Relaxed point defects in NiAu3Pb4Sc4 (P63mc)

Each is one defect in a periodic cell, named by the atoms that it adds and removes. Nearby atoms may have rearranged, and its site needn't be the most stable one. Unless it was free, the lattice is the bulk crystal's, which may come from another functional.

One Pb vacancy (Au18Ni6Pb23Sc24), relaxed in r2SCAN:
71
Lattice="9.0645 0 -7.3766 -4.5322 7.8501 -7.3766 4.5322 7.8501 7.3766" pbc="T T T"
Sc 4.535 7.844 -13.422
Au 2.366 6.598 -10.921
Au 4.487 10.388 -10.903
Sc 6.762 3.881 -9.987
Sc -0.038 7.87 -9.922
Sc 6.786 11.732 -9.901
Sc 4.643 7.789 -9.681
Pb 7.046 6.438 -8.214
Pb 2.175 6.739 -8.035
Pb 4.297 10.445 -8.018
Au 4.56 5.374 -7.364
Au -2.272 9.13 -7.388
Au 6.691 9.089 -7.366
Au 9.048 13.159 -7.368
Au 6.862 1.264 -7.338
Ni 9.107 5.196 -7.193
Ni 0.09 5.278 -7.241
Ni 4.522 12.99 -7.214
Sc 2.212 3.997 -6.309
Sc 6.888 3.956 -6.293
Sc 9.099 7.744 -6.307
Sc 6.71 11.776 -6.299
Sc 0.064 7.859 -6.131
Sc 2.287 11.71 -6.123
Sc 4.448 7.893 -5.851
Pb 0.038 5.19 -4.588
Pb 4.579 13.096 -4.564
Pb 6.635 1.391 -4.464
Pb 4.576 4.969 -4.501
Pb 9.042 5.214 -4.541
Pb -2.191 9.251 -4.494
Au 2.069 9.262 -4.517
Pb 7.022 9.26 -4.511
Pb 9.071 12.921 -4.494
Au 2.398 6.6 -3.856
Au 4.522 10.342 -3.856
Au -2.249 6.563 -3.707
Au 11.346 6.602 -3.657
Au 6.705 6.612 -3.648
Ni -0.07 10.493 -3.638
Ni 9.098 10.498 -3.51
Ni 4.551 2.571 -3.39
Sc 0.142 8.02 -2.745
Sc 2.166 11.569 -2.731
Sc 9.048 7.952 -2.574
Sc 2.42 3.833 -2.514
Sc 6.737 3.948 -2.531
Sc 6.863 11.777 -2.546
Sc 4.483 7.895 -2.372
Pb 2.108 6.423 -0.896
Pb -0.046 10.464 -0.925
Pb 9.079 10.506 -0.87
Pb 4.537 10.703 -0.893
Pb 0.021 2.771 -0.814
Pb 6.949 6.445 -0.758
Pb 11.132 6.439 -0.796
Pb 2.44 14.262 -0.799
Pb 4.789 2.46 -0.745
Au 2.338 9.121 -0.069
Au 4.513 5.246 -0.019
Au 6.725 9.147 -0.001
Sc 2.214 3.958 1.122
Sc 9.056 7.769 1.105
Sc 2.341 11.814 1.07
Sc 4.534 7.863 1.32
Pb 2.111 9.262 2.839
Pb 4.483 5.1 2.876
Pb 6.991 9.235 2.884
Au 6.739 6.525 3.698
Au 4.563 10.347 3.705
Sc 4.539 7.81 5.034
